Relaxed surfaces of Cs2RbPd3In5 (P-3m1)

Miller indices refer to the conventional cell with roughly a = 5.5 Å, c = 32.0 Å. A slab's termination, or an adsorbate's site, needn't be the most stable one. Unless it was free, the lattice is the bulk crystal's, which may come from another functional.

A (0001) slab (4 Cs, 10 In, 6 Pd and 2 Rb atoms), relaxed in r2SCAN+rVV10:
22
Lattice="5.5372 0 0 -2.7686 4.7954 0 0 0 46.4456" pbc="T T F"
Cs 0 3.197 7.902
In 0 0 10.081
In 2.769 1.598 10.081
Pd 1.384 0.799 12.334
Pd 4.153 0.799 12.334
Pd 2.769 3.197 12.334
In 0 3.197 12.357
In 0 0 14.591
In 2.769 1.598 14.592
Cs 0 3.197 16.887
Rb 2.769 1.598 21.266
Rb 0 3.197 25.18
Cs 2.769 1.598 29.559
In 0 0 31.855
In 0 3.197 31.853
Pd 0 1.599 34.111
In 2.769 1.598 34.089
Pd -1.384 3.996 34.111
Pd 1.384 3.996 34.111
In 0 0 36.365
In 0 3.197 36.365
Cs 2.769 1.598 38.543

A (10-13) slab (12 Cs, 30 In, 18 Pd and 6 Rb atoms), relaxed in r2SCAN+rVV10 with the first 38 atoms held:
66
Lattice="5.5372 0 0 2.7686 35.3221 0 0 0 31.9364" pbc="T T F"
In 2.769 21.242 12.57
Pd 5.537 21.268 12.581
Cs 5.537 2.595 13.005
In 5.537 18.554 13.121
In 2.769 30.388 13.148
Pd 4.153 32.775 13.337
Pd 6.922 32.775 13.337
In 5.537 35.163 13.527
Cs 5.537 27.861 13.771
Cs 2.769 25.206 14.337
In 2.769 17.904 14.581
Pd 4.153 20.292 14.771
Pd 6.921 20.292 14.771
In 5.537 22.678 14.96
In 2.769 34.513 14.987
Cs 5.537 15.15 15.103
Pd 2.769 31.799 15.527
In 5.537 31.824 15.539
In 2.769 29.093 16.071
Rb 2.769 5.827 16.196
Rb 5.537 9.964 16.291
In 2.769 22.021 16.417
In 5.537 19.289 16.949
Pd 2.769 19.315 16.961
Cs 2.769 0.642 17.385
In 2.769 16.601 17.501
In 5.537 28.435 17.528
Pd 4.153 30.822 17.717
Pd 6.921 30.822 17.717
In 2.769 33.21 17.907
Cs 2.769 25.908 18.151
Cs 5.537 23.253 18.717
In 5.537 15.951 18.961
Pd 4.153 18.338 19.15
Pd 6.922 18.338 19.15
In 2.769 20.725 19.34
In 5.537 32.56 19.367
Cs 2.769 13.196 19.483
In 5.537 23.345 8.301
Pd 2.769 23.375 8.297
In 2.769 20.659 8.774
Cs 2.769 31.572 8.977
Cs 5.537 27.142 9.499
In 5.537 19.905 10.165
Pd 4.155 22.314 10.447
Pd 6.92 22.314 10.447
In 2.769 24.732 10.621
Cs 2.769 17.21 10.654
Pd 5.537 33.839 11.167
In 2.769 34.171 11.407
In 5.537 31.132 11.595
Rb 5.537 7.555 12.097
In 5.537 24.038 12.103
Rb 2.769 11.669 12.382
Pd 5.537 29.83 19.897
In 2.769 29.901 19.903
Rb 5.537 4.211 20.111
Rb 2.769 8.295 20.406
In 5.537 20.102 20.533
In 5.537 27.122 20.577
Cs 2.769 34.336 21.662
In 2.769 26.737 21.774
Pd 4.152 28.978 22.103
Pd 6.922 28.978 22.103
In 5.537 31.387 22.261
In 2.769 30.899 23.311

A (10-13) slab (12 Cs, 30 In, 18 Pd and 6 Rb atoms), relaxed in r2SCAN+rVV10 with the first 26 atoms held:
66
Lattice="5.5372 0 0 2.7686 35.3221 0 0 0 29.8654" pbc="T T F"
In 5.537 34.952 12.57
Rb 5.537 11.686 12.695
Rb 2.769 15.824 12.79
In 5.537 27.88 12.916
In 2.769 25.148 13.448
Pd 5.537 25.174 13.46
Cs 5.537 6.501 13.884
In 5.537 22.46 14
In 2.769 34.294 14.027
Pd 1.384 1.359 14.216
Pd 4.153 1.359 14.216
In 2.769 3.747 14.406
Cs 5.537 31.767 14.65
Cs 2.769 29.112 15.216
In 2.769 21.81 15.46
Pd 4.153 24.198 15.649
Pd 6.921 24.198 15.649
In 5.537 26.584 15.839
In 5.537 3.097 15.866
Cs 5.537 19.056 15.982
In 2.769 0.408 16.417
Pd 5.537 0.383 16.405
In 2.769 32.999 16.949
Rb 2.769 9.733 17.075
Rb 5.537 13.871 17.17
In 2.769 25.927 17.296
Cs 2.769 3.932 6.87
In 5.537 1.21 8.698
In 5.537 26.474 8.933
Pd 2.769 26.966 9.03
Cs 5.537 29.998 8.988
In 2.769 0.765 9.685
In 2.769 24.338 9.706
Pd 1.377 3.221 9.818
Pd 4.16 3.221 9.818
Rb 2.769 8.288 9.846
In 5.537 5.528 10.031
Cs 2.769 33.109 10.487
In 5.537 23.701 11.11
Pd 4.152 26.148 11.293
Pd 6.923 26.148 11.293
In 2.769 28.55 11.28
In 2.769 5.014 11.405
Cs 2.769 20.986 11.594
Pd 2.769 2.333 12.037
In 5.537 2.321 12.045
Pd 2.769 23.224 17.829
In 5.537 23.236 17.82
Cs 2.769 4.571 18.271
In 2.769 20.543 18.46
In 5.537 32.329 18.585
Pd 4.154 34.731 18.572
Pd 6.92 34.731 18.572
In 5.537 1.856 18.755
Cs 5.537 27.77 19.379
In 5.537 20.029 19.835
Rb 2.769 17.269 20.02
Pd 4.16 22.336 20.048
Pd 6.915 22.336 20.048
In 2.769 1.219 20.16
In 2.769 24.792 20.181
Pd 5.537 33.913 20.836
Cs 2.769 30.881 20.877
In 2.769 34.405 20.932
In 5.537 24.347 21.167
Cs 2.769 21.625 22.995

A (11-25) slab (20 Cs, 50 In, 30 Pd and 10 Rb atoms), relaxed in r2SCAN+rVV10 with the first 66 atoms held:
110
Lattice="9.5907 0 0 4.7954 35.1045 0 0 0 31.8755" pbc="T T F"
In 6.394 22.466 12.522
Pd 11.189 22.492 12.533
In 1.598 1.587 12.6
In 4.795 1.587 12.601
Rb 6.394 8.702 12.641
Cs 7.992 29.562 12.554
Pd 5.594 34.07 12.982
Pd 10.39 34.07 12.982
Cs 11.189 17.209 13.279
In 9.591 24.566 13.423
In 12.788 24.559 13.42
In 4.795 31.45 13.364
In 11.189 31.457 13.367
Cs 7.992 3.703 13.508
Pd 3.996 21.946 13.805
Pd 8.792 21.946 13.805
Rb 3.197 12.21 14.146
In 4.795 19.324 14.186
In 7.992 19.325 14.187
Cs 6.394 26.454 14.233
Pd 12.788 33.524 14.254
In 7.992 33.55 14.265
In 6.394 0.495 15.145
In 9.591 0.496 15.145
Pd 6.394 21.4 15.077
In 11.189 21.374 15.066
Cs 12.788 28.47 15.098
Rb 1.598 7.61 15.185
Pd 5.594 32.979 15.526
Pd 10.39 32.978 15.527
Cs 6.394 16.117 15.823
In 6.394 30.365 15.911
In 9.591 30.358 15.908
In 4.795 23.474 15.967
In 7.992 23.467 15.964
Cs 3.197 2.611 16.053
Pd 3.996 20.854 16.349
Pd 8.792 20.854 16.349
Rb 7.992 11.118 16.69
In 3.197 18.233 16.731
In 9.591 18.232 16.73
Cs 11.189 25.362 16.777
Pd 7.993 32.433 16.798
In 12.788 32.459 16.81
In 6.394 20.282 17.61
Pd 11.189 20.308 17.621
Cs 7.992 27.379 17.642
Rb 6.394 6.518 17.729
In 6.394 34.508 17.689
In 9.591 34.508 17.689
Pd 5.594 31.887 18.071
Pd 10.39 31.887 18.07
Cs 11.189 15.025 18.367
In 3.197 22.376 18.508
In 9.591 22.382 18.511
In 4.795 29.267 18.453
In 11.189 29.273 18.456
Cs 7.992 1.519 18.597
Pd 3.996 19.762 18.894
Pd 8.792 19.762 18.893
Rb 3.197 10.026 19.235
In 4.795 17.14 19.275
In 7.992 17.141 19.275
Cs 6.394 24.27 19.322
Pd 12.788 31.341 19.343
In 7.992 31.367 19.354
Cs 10.94 21.171 7.801
Pd 3.809 24.054 8.819
In 4.803 21.526 9.085
Cs 13.002 32.725 9.094
In 7.664 21.256 9.626
Rb 3.852 13.004 9.707
Pd 6.401 23.607 10.065
In 11.213 24.025 10.276
Pd 5.837 0.086 10.581
Rb 1.527 8.582 10.635
Cs 6.26 18.012 10.829
In 4.773 25.658 10.761
In 9.614 32.653 10.775
In 8.012 25.592 10.884
Cs 11.391 27.974 11.031
In 6.599 32.532 11.049
Pd 8.881 23.076 11.146
Pd 4.012 23.001 11.28
In 3.226 20.375 11.626
In 9.669 20.358 11.677
Rb 8.484 12.933 11.837
Pd 8.004 34.689 11.772
In 12.851 35.066 12.019
Rb 1.38 5.661 19.687
In 11.128 18.763 19.852
Pd 6.381 19.145 20.104
In 4.721 33.47 20.205
In 11.165 33.452 20.253
Pd 10.374 30.829 20.595
Pd 5.505 30.753 20.729
In 7.787 21.301 20.827
Cs 12.566 25.804 20.885
In 6.356 28.229 20.995
Cs 3.339 0.671 21.057
In 4.765 21.18 21.104
In 9.616 28.164 21.099
Pd 3.753 18.64 21.294
In 12.762 29.77 21.576
Pd 7.984 30.206 21.802
In 6.722 32.554 22.265
Cs 10.963 21.036 22.818
In 9.582 32.284 22.795
Pd 10.582 29.755 23.048
Cs 13.042 32.564 24.097

A (01-13) slab (20 Cs, 50 In, 30 Pd and 10 Rb atoms), relaxed in r2SCAN+rVV10 with the first 30 atoms held:
110
Lattice="5.5372 0 0 -2.7686 35.3221 0 0 0 38.0344" pbc="T T F"
Rb 0 19.079 16.455
Pd -1.384 28.755 16.515
Pd 1.384 28.755 16.515
In 0 2.878 16.679
In 0 26.366 16.706
Cs 0 33.669 16.949
Pd 0 5.591 17.219
In 2.769 5.617 17.208
In 0 8.304 17.759
In 2.769 27.018 18.165
In 0 29.705 18.717
Pd 2.769 29.731 18.706
Cs 2.769 1.653 18.975
In 2.769 8.956 19.219
In 2.769 32.444 19.246
Pd 1.385 6.567 19.409
Pd 4.153 6.567 19.409
Rb 2.769 16.243 19.47
In 0 4.187 19.595
Cs 0 11.709 19.741
Cs 0 25.566 20.563
In 0 33.088 20.709
Rb 2.769 21.032 20.835
Pd -1.385 30.708 20.895
Pd 1.385 30.708 20.895
In 2.769 4.832 21.058
In 2.769 28.319 21.085
Cs 0 0.3 21.329
Pd 2.769 7.544 21.599
In 0 7.57 21.587
Cs 0 27.969 7.652
Pd 0 1.511 8.552
In 2.769 1.578 8.553
In 0 4.184 9.111
In 2.769 23.378 9.314
Cs 0 33.077 9.336
Pd 2.769 25.863 9.929
In 0 25.513 10.25
In 2.769 28.543 10.327
In 2.769 4.897 10.456
In 0 0.058 10.799
Pd 1.386 2.483 10.76
Pd 4.152 2.483 10.76
Cs 0 7.655 10.879
Rb 2.769 12.691 11.334
Cs 0 21.726 11.574
In 0 29.223 11.808
Pd -1.405 26.905 12.145
Pd 1.405 26.905 12.145
In 2.769 0.71 12.365
In 2.769 24.487 12.372
Cs 2.769 31.746 12.473
Rb 2.769 17.358 12.681
Pd 2.769 3.514 12.883
In 0 3.556 12.892
In 2.769 6.263 13.321
In 0 25.113 13.819
Pd 0 27.838 14.295
In 2.769 27.794 14.354
Cs 2.769 34.957 14.634
In 0 6.955 14.805
In 0 30.509 14.845
Pd 1.393 4.58 15.037
Pd 4.144 4.58 15.037
In 2.769 2.16 15.25
Cs 2.769 9.651 15.341
Rb 0 14.211 15.417
Cs 2.769 23.612 16.183
In 2.769 31.13 16.318
In 2.769 10.258 22.113
In 0 28.987 22.563
Pd 0 31.71 23.079
In 2.769 31.68 23.093
Cs 0 3.697 23.4
In 0 10.979 23.53
In 0 34.44 23.628
Pd 1.377 8.555 23.782
Pd 4.161 8.555 23.782
Cs 2.769 13.759 23.762
Rb 0 18.305 23.848
In 2.769 6.209 24.075
Rb 0 23.364 24.476
Cs 2.769 27.625 24.992
In 2.769 35.122 25.095
Pd -1.389 32.705 25.26
Pd 1.389 32.705 25.26
In 0 30.318 25.473
In 0 6.894 25.588
Cs 2.769 2.315 25.748
Pd 0 9.643 25.913
In 2.769 9.607 25.9
In 0 12.458 26.378
In 2.769 30.976 26.934
In 0 33.649 27.432
In 2.769 12.909 27.548
Pd 2.769 33.685 27.453
Rb 2.769 21.086 27.565
Rb 2.769 16.476 27.733
Pd 1.386 10.685 28.041
Pd 4.151 10.685 28.041
In 0 1.121 28.177
Cs 2.769 5.295 28.332
In 0 8.283 28.387
In 2.769 8.879 29.432
Cs 0 29.812 29.443
In 2.769 1.475 29.567
Pd -1.356 34.537 29.604
Pd 1.356 34.537 29.604
In 2.769 32.302 29.928
Cs 0 12.035 30.766

A (01-11) slab (12 Cs, 30 In, 18 Pd and 6 Rb atoms), relaxed in r2SCAN+rVV10 with the first 24 atoms held:
66
Lattice="5.5372 0 0 -2.7686 32.6142 0 0 0 30.3793" pbc="T T F"
Cs 2.769 23.223 12.703
Cs 0 10.801 12.933
In 0 30.202 13.281
In 0 6.318 13.6
Pd 2.769 6.29 13.604
Rb 2.769 15.242 13.889
In 0 25.735 13.945
Cs 0 2.025 14.238
Pd -1.384 28.087 14.404
Pd 1.384 28.087 14.404
In 2.769 8.759 14.853
In 2.769 30.43 14.864
In 2.769 4.3 15.516
In 2.769 25.971 15.526
Pd 1.384 6.643 15.976
Pd 4.153 6.643 15.976
Cs 2.769 0.09 16.141
In 0 8.994 16.434
Rb 2.769 19.488 16.49
In 0 28.411 16.78
Pd 2.769 28.439 16.776
In 0 4.528 17.098
Cs 0 23.928 17.446
Cs 2.769 11.506 17.676
Cs 2.769 9.003 7.726
Cs 2.769 1.557 8.557
In 2.769 29.59 8.815
In 2.769 5.467 8.931
Pd 0 5.632 8.852
In 2.769 25.223 9.513
Rb 0 14.215 9.584
Pd -1.387 27.486 9.675
Pd 1.387 27.486 9.675
In 0 29.838 10.059
In 0 8.022 10.152
In 0 3.581 10.592
In 0 25.299 10.711
Pd 1.38 5.904 11.272
Pd 4.157 5.904 11.272
Cs 2.769 32.229 11.426
In 2.769 8.296 11.701
Pd 0 27.765 12.024
In 2.769 27.765 12.045
Rb 0 18.829 12.127
In 2.769 3.752 12.321
In 2.769 30.978 18.058
In 2.769 6.965 18.334
Rb 0 15.9 18.252
Pd 0 6.964 18.355
In 2.769 26.434 18.678
Cs 2.769 2.5 18.954
Pd -1.38 28.825 19.107
Pd 1.38 28.825 19.107
In 0 9.431 19.668
In 0 31.148 19.787
In 0 26.708 20.227
In 0 4.892 20.32
Pd 1.387 7.243 20.705
Pd 4.15 7.243 20.705
Rb 0 20.514 20.795
In 2.769 9.507 20.867
In 2.769 29.263 21.448
Pd 0 29.098 21.527
In 2.769 5.139 21.564
Cs 0 0.558 21.822
Cs 2.769 25.726 22.653

A (11-24) slab (16 Cs, 40 In, 24 Pd and 8 Rb atoms), relaxed in r2SCAN+rVV10 with the first 38 atoms held:
88
Lattice="9.5907 0 0 0 34.1077 0 0 0 28.0912" pbc="T T F"
Pd 0.799 1.071 11.874
Pd 5.594 1.07 11.874
Cs 3.197 5.834 12.045
Rb 7.992 14.364 12.047
Pd 1.598 23.598 12.289
In 6.394 23.572 12.28
In 1.598 32.601 12.453
In 4.795 32.594 12.45
In 0 25.733 13.022
In 3.197 25.726 13.02
Pd 3.197 0.621 13.183
In 7.992 0.648 13.192
Rb 6.394 9.855 13.426
Cs 1.598 18.386 13.427
Pd 3.996 23.149 13.599
Pd 8.792 23.149 13.599
Cs 6.394 27.676 13.689
In 1.598 2.757 13.916
In 4.795 2.758 13.917
In 4.795 20.563 14.175
In 7.992 20.564 14.175
Cs 3.197 29.752 14.402
Pd 0.799 0.171 14.493
Pd 5.594 0.172 14.492
Cs 7.992 4.935 14.664
Rb 3.197 13.466 14.665
In 1.598 22.673 14.899
Pd 6.394 22.699 14.908
In 0 31.695 15.069
In 6.394 31.702 15.071
In 4.795 24.834 15.641
In 7.992 24.827 15.639
Pd 7.993 33.83 15.802
In 3.197 33.857 15.811
Rb 1.598 8.956 16.044
Cs 6.394 17.487 16.046
Pd 8.792 22.25 16.218
Pd 3.996 22.25 16.217
Cs 1.245 22.348 7.625
Cs 3.676 0.007 7.714
Pd 3.764 25.036 8.512
In 4.757 22.522 8.825
Pd 1.105 1.931 9.327
In 7.594 22.185 9.482
In 0.19 33.536 9.691
Pd 6.404 24.612 9.762
Cs 2.158 29.431 9.921
Rb 3.341 14.464 10.014
In 1.616 25.195 10.033
In 6.665 33.437 10.134
In 8.154 26.562 10.357
In 4.762 26.685 10.361
Pd 8.067 1.524 10.567
In 3.263 1.932 10.82
Pd 8.893 24.045 10.842
Cs 6.229 19.072 10.875
Pd 4.024 24.017 11.006
In 0.118 3.678 11.106
Rb 1.12 10.287 11.34
In 6.538 3.544 11.406
In 3.199 21.439 11.532
In 0.053 21.396 11.619
Cs 8.042 30.414 11.589
In 9.538 1.925 16.472
Cs 1.548 27.014 16.502
In 6.392 1.881 16.559
In 3.053 19.776 16.686
Rb 8.471 13.033 16.752
In 9.472 19.642 16.985
Pd 5.567 33.412 17.085
Cs 3.362 4.249 17.217
Pd 0.698 33.383 17.25
In 6.328 21.388 17.271
Pd 1.524 21.796 17.525
In 4.828 30.744 17.73
In 1.437 30.867 17.734
In 2.926 23.991 17.957
Rb 6.25 8.857 18.077
In 7.975 32.233 18.058
Cs 7.433 27.997 18.17
Pd 3.187 32.816 18.329
In 9.401 23.892 18.401
In 1.997 1.135 18.609
Pd 8.486 21.39 18.764
In 4.834 0.799 19.266
Pd 5.827 32.393 19.579
Cs 5.914 23.314 20.377
Cs 8.345 0.973 20.466

A (10-10) slab (12 Cs, 30 In, 18 Pd and 6 Rb atoms), relaxed in r2SCAN+rVV10 with the first 22 atoms held:
66
Lattice="5.5372 0 0 0 32.2598 0 0 0 29.1676" pbc="T T F"
In 2.769 3.159 12.985
In 2.769 7.667 12.985
Rb 2.769 14.221 12.985
Cs 2.769 22.29 12.985
In 2.769 26.823 12.985
Pd 0 26.851 12.986
Cs 2.769 31.163 12.985
Pd 1.384 5.409 13.785
Pd 4.153 5.409 13.785
In 0 3.152 14.584
In 0 7.668 14.584
In 0 24.592 14.584
In 0 29.108 14.584
Pd 1.384 26.851 15.383
Pd 4.153 26.851 15.383
Cs 2.769 1.097 16.182
Pd 0 5.409 16.182
In 2.769 5.437 16.182
Cs 2.769 9.97 16.182
Rb 2.769 18.039 16.182
In 2.769 24.593 16.182
In 2.769 29.101 16.182
Cs 0 23.572 7.453
Cs 0 31.151 7.685
Pd 2.769 26.898 8.197
In 0 27.165 8.25
In 0 3.316 8.364
In 0 7.745 8.689
Rb 0 13.924 8.689
Pd 1.382 5.494 9.019
Pd 4.156 5.494 9.019
In 2.769 3.178 9.622
In 2.769 29.143 9.688
In 2.769 24.67 9.784
In 2.769 7.766 9.851
Pd 1.387 26.9 10.622
Pd 4.15 26.9 10.622
Cs 0 1.036 11.34
In 0 5.45 11.406
Pd 2.769 5.378 11.383
In 0 24.597 11.384
In 0 29.165 11.385
Cs 0 10.138 11.665
Rb 0 18.063 11.733
Rb 0 14.197 17.434
Cs 0 22.122 17.502
In 0 3.095 17.782
In 0 7.663 17.783
In 0 26.81 17.761
Pd 2.769 26.881 17.785
Cs 0 31.224 17.828
Pd 1.387 5.36 18.546
Pd 4.15 5.36 18.546
In 2.769 24.493 19.317
In 2.769 7.59 19.383
In 2.769 3.117 19.48
In 2.769 29.081 19.546
Pd 1.382 26.765 20.148
Pd 4.156 26.765 20.148
Rb 0 18.336 20.479
In 0 24.515 20.479
In 0 28.944 20.804
In 0 5.095 20.918
Pd 2.769 5.362 20.971
Cs 0 1.109 21.483
Cs 0 8.688 21.715

A (11-26) slab (20 Cs, 50 In, 30 Pd and 10 Rb atoms), relaxed in r2SCAN+rVV10 with the first 70 atoms held:
110
Lattice="9.5907 0 0 0 36.2855 0 0 0 32.8925" pbc="T T F"
Pd 1.598 21.337 12.739
In 6.394 21.312 12.726
In 3.197 33.514 12.782
Pd 7.993 33.489 12.769
Cs 1.598 16.015 13.113
Cs 7.992 28.389 13.256
Rb 3.197 10.967 13.628
In 0 23.344 13.773
In 3.197 23.337 13.769
In 0 35.498 13.803
In 6.394 35.497 13.803
Pd 3.996 20.703 13.97
Pd 8.792 20.703 13.97
Pd 0.799 32.856 13.999
Pd 5.594 32.856 14
In 4.795 18.061 14.167
In 7.992 18.062 14.167
In 1.598 30.222 14.2
In 4.795 30.215 14.197
Rb 1.598 6.306 14.342
Cs 6.394 25.17 14.713
Cs 3.197 1.259 14.857
In 1.598 20.044 15.188
Pd 6.394 20.07 15.201
Pd 3.197 32.222 15.23
In 7.992 32.247 15.243
Cs 6.394 14.747 15.574
Cs 3.197 27.121 15.718
Rb 7.992 9.7 16.089
In 4.795 22.076 16.234
In 7.992 22.07 16.231
In 1.598 34.229 16.264
In 4.795 34.23 16.264
Pd 3.996 19.436 16.431
Pd 8.792 19.436 16.432
Pd 0.799 31.588 16.461
Pd 5.594 31.588 16.461
In 0 16.794 16.628
In 3.197 16.795 16.629
In 0 28.948 16.658
In 6.394 28.954 16.662
Rb 6.394 5.039 16.803
Cs 1.598 23.903 17.175
Cs 7.992 36.277 17.318
In 6.394 18.777 17.649
Pd 1.598 18.802 17.662
In 3.197 30.98 17.705
Pd 7.993 30.954 17.692
Cs 1.598 13.48 18.036
Cs 7.992 25.854 18.179
Rb 3.197 8.432 18.551
In 0 20.809 18.696
In 3.197 20.802 18.692
In 0 32.963 18.726
In 6.394 32.962 18.725
Pd 3.996 18.168 18.893
Pd 8.792 18.168 18.893
Pd 0.799 30.321 18.922
Pd 5.594 30.321 18.923
In 4.795 15.526 19.09
In 7.992 15.527 19.09
In 1.598 27.687 19.123
In 4.795 27.68 19.12
Rb 1.598 3.771 19.265
Cs 6.394 22.635 19.636
Cs 3.197 35.009 19.78
In 1.598 17.51 20.111
Pd 6.394 17.535 20.124
Pd 3.197 29.687 20.153
In 7.992 29.712 20.166
Cs 1.39 20.165 7.907
Pd 3.813 23.066 9.094
Rb 3.341 12.557 9.263
In 4.81 20.546 9.27
In 7.7 20.308 9.736
Rb 1.472 7.96 9.961
Cs 3.368 30.651 10.17
Pd 6.388 22.581 10.334
In 1.619 22.92 10.518
Cs 6.291 16.986 10.74
In 4.743 24.622 11.093
In 7.929 24.525 11.327
Rb 8.078 11.691 11.393
Pd 8.877 22.029 11.4
Pd 4.009 21.945 11.532
Pd 0.933 34.122 11.639
In 0.082 19.271 11.737
In 3.23 19.284 11.694
In 0.036 31.572 11.655
Cs 1.669 26.642 11.852
In 6.543 31.464 11.916
Rb 6.167 7.051 12.146
In 7.846 19.561 20.977
Cs 3.111 24.336 21.051
In 4.765 19.461 21.23
In 1.575 31.734 21.204
In 4.719 31.747 21.165
Pd 3.863 16.91 21.256
Pd 0.785 29.078 21.359
Pd 5.507 28.992 21.493
In 6.441 26.489 21.567
In 0.052 26.394 21.781
Cs 8.106 33.967 22.157
In 3.173 28.06 22.344
Pd 7.997 28.426 22.551
Cs 1.432 20.279 22.779
In 6.682 30.691 23.178
In 9.577 30.457 23.625
Pd 0.987 27.935 23.788
Cs 3.413 30.706 25.023

A (11-23) slab (16 Cs, 40 In, 24 Pd and 8 Rb atoms), relaxed in r2SCAN+rVV10 with the first 40 atoms held:
88
Lattice="9.5907 0 0 4.7954 33.3119 0 0 0 29.8014" pbc="T T F"
Rb 7.992 15.398 12.695
In 6.394 4.663 12.791
In 9.591 4.664 12.791
In 9.591 26.808 12.774
In 12.788 26.801 12.772
Cs 6.394 28.798 13.287
Cs 3.197 6.893 13.365
Pd 0.799 2.132 13.568
Pd 5.594 2.131 13.568
Pd 3.996 24.277 13.552
Pd 8.792 24.277 13.552
Cs 11.189 19.515 13.756
Cs 12.788 30.923 13.834
In 4.795 21.745 14.329
In 7.992 21.745 14.33
In 6.394 32.92 14.348
In 9.591 32.913 14.346
Rb 6.394 11.011 14.425
Pd 3.197 1.786 14.909
In 7.992 1.814 14.916
Pd 6.394 23.932 14.893
In 11.189 23.905 14.886
Rb 3.197 14.708 15.377
In 1.598 3.973 15.472
In 4.795 3.974 15.472
In 4.795 26.118 15.455
In 7.992 26.111 15.454
Cs 7.992 6.203 16.046
Cs 11.189 28.108 15.968
Pd 0.799 1.441 16.25
Pd 5.594 1.441 16.249
Pd 3.996 23.587 16.233
Pd 8.792 23.587 16.233
Cs 6.394 18.825 16.437
Cs 7.992 30.232 16.515
In 3.197 21.055 17.011
In 9.591 21.054 17.011
In 4.795 32.222 17.027
In 11.189 32.229 17.029
Rb 1.598 10.32 17.106
Cs 10.93 22.747 7.646
Pd 3.817 25.602 8.317
In 4.802 23.149 8.954
In 7.682 22.98 9.54
Pd 6.419 25.365 9.608
In 11.234 25.836 9.771
In 4.777 27.475 9.989
Cs 11.439 29.82 9.977
In 8.058 27.463 10.085
Cs 7.813 31.992 10.618
Rb 3.342 15.336 10.662
Pd 8.905 25.005 10.748
Pd 4.043 24.926 10.92
Pd 1 2.861 11.024
Cs 6.255 19.972 11.175
In 9.508 0.433 11.522
In 12.793 22.388 11.638
In 9.66 22.369 11.703
In 6.438 0.364 11.751
In 6.434 24.577 12.222
Pd 11.198 24.596 12.232
In 3.281 2.532 12.28
Pd 7.979 2.547 12.282
Rb 10.708 11.276 12.305
Rb 8.473 14.443 17.496
In 6.31 23.186 17.521
Pd 11.203 23.172 17.52
In 3.157 1.142 17.579
Pd 7.983 1.122 17.57
In 9.521 3.35 18.099
In 12.743 25.354 18.051
In 6.388 3.331 18.164
In 9.673 25.285 18.279
Cs 3.335 5.747 18.626
Pd 8.591 22.858 18.778
Pd 5.548 0.792 18.882
Pd 0.685 0.713 19.053
Rb 6.249 10.382 19.14
Cs 6.573 27.039 19.183
In 6.328 31.568 19.716
Cs 12.538 29.21 19.825
In 9.609 31.555 19.813
In 12.743 33.195 20.03
Pd 3.172 0.353 20.193
In 1.909 2.739 20.261
In 4.789 2.569 20.848
Pd 5.774 0.117 21.484
Cs 8.252 2.971 22.155

A (02-23) slab (20 Cs, 50 In, 30 Pd and 10 Rb atoms), relaxed in r2SCAN+rVV10 with the first 44 atoms held:
110
Lattice="5.5372 0 0 -2.7686 66.104 0 0 0 28.1318" pbc="T T F"
Cs 2.769 1.419 11.877
In 0 8.179 12.007
In 0 36.65 12.21
In 2.769 58.62 12.224
Cs 2.769 43.652 12.286
Pd 0 27.947 12.513
In 2.769 27.919 12.519
Pd -1.385 60.999 12.513
Pd 1.385 60.999 12.513
In 0 63.369 12.803
Rb 0 18.998 12.87
Rb 0 48.15 12.921
In 0 3.779 12.988
Pd 1.385 6.149 13.279
Pd 4.153 6.149 13.279
Pd 0 39.201 13.279
In 2.769 39.228 13.273
Cs 2.769 23.495 13.505
In 2.769 8.527 13.567
In 0 30.498 13.582
In 0 58.969 13.784
Cs 2.769 65.729 13.915
Cs 2.769 34.992 14.217
In 0 41.753 14.348
In 2.769 4.12 14.55
Cs 0 11.122 14.626
In 0 26.09 14.564
Pd 1.384 28.469 14.853
Pd 4.153 28.469 14.853
Pd 0 61.521 14.853
In 2.769 61.493 14.859
In 2.769 30.838 15.143
Rb 0 52.572 15.211
Rb 2.769 15.62 15.261
In 0 37.353 15.329
In 0 6.698 15.613
Pd 2.769 6.671 15.619
Pd -1.385 39.723 15.619
Pd 1.385 39.723 15.619
Cs 2.769 57.069 15.846
In 2.769 42.101 15.908
In 0 64.071 15.922
In 2.769 26.439 16.124
Cs 0 33.199 16.255
Cs 0 26.755 7.204
In 2.769 2.874 8.283
Cs 0 34.363 8.578
Pd 2.769 38.204 8.616
In 0 38.271 8.598
Pd 1.415 5.127 8.665
Pd 4.122 5.127 8.665
In 0 7.405 8.771
Cs 0 64.396 8.76
In 2.769 58.297 9.024
In 2.769 29.555 9.161
Rb 2.769 21.605 9.418
In 0 3.029 9.731
Cs 2.769 9.829 9.777
In 2.769 40.713 9.761
In 2.769 25.185 10.044
Pd 1.392 27.484 10.173
Pd 4.145 27.484 10.173
In 0 60.531 10.179
Pd 2.769 60.573 10.155
In 0 29.873 10.404
In 2.769 36.318 10.553
Pd 0 5.626 10.929
Cs 0 56.214 10.893
In 2.769 5.673 10.951
Rb 0 14.669 10.962
Pd -1.377 38.689 10.955
Pd 1.377 38.689 10.955
Rb 2.769 51.716 11.132
In 0 41.099 11.223
In 2.769 63.069 11.199
In 0 25.366 11.345
Cs 2.769 32.392 11.543
Cs 0 2.226 16.589
In 2.769 9.252 16.787
In 2.769 37.652 16.933
In 0 59.622 16.909
Rb 2.769 49.005 17
Rb 2.769 19.948 17.17
In 0 28.944 17.181
Pd 2.769 28.991 17.203
Cs 0 44.507 17.238
Pd -1.377 62.032 17.176
Pd 1.377 62.032 17.176
In 2.769 64.403 17.579
In 2.769 4.744 17.727
Pd 1.376 7.134 17.959
Pd 4.161 7.134 17.959
Pd 2.769 40.149 17.977
In 0 40.19 17.953
In 0 9.432 18.088
Cs 0 24.788 18.355
In 2.769 31.589 18.4
In 2.769 60.009 18.371
Rb 0 13.013 18.714
In 0 5.063 18.971
In 2.769 42.424 19.108
In 2.769 27.213 19.361
Cs 0 36.325 19.371
Pd 1.353 29.491 19.467
Pd 4.184 29.491 19.467
In 0 62.45 19.534
Pd 2.769 62.518 19.516
Cs 2.769 0.254 19.554
In 0 31.744 19.849
Cs 2.769 7.862 20.928
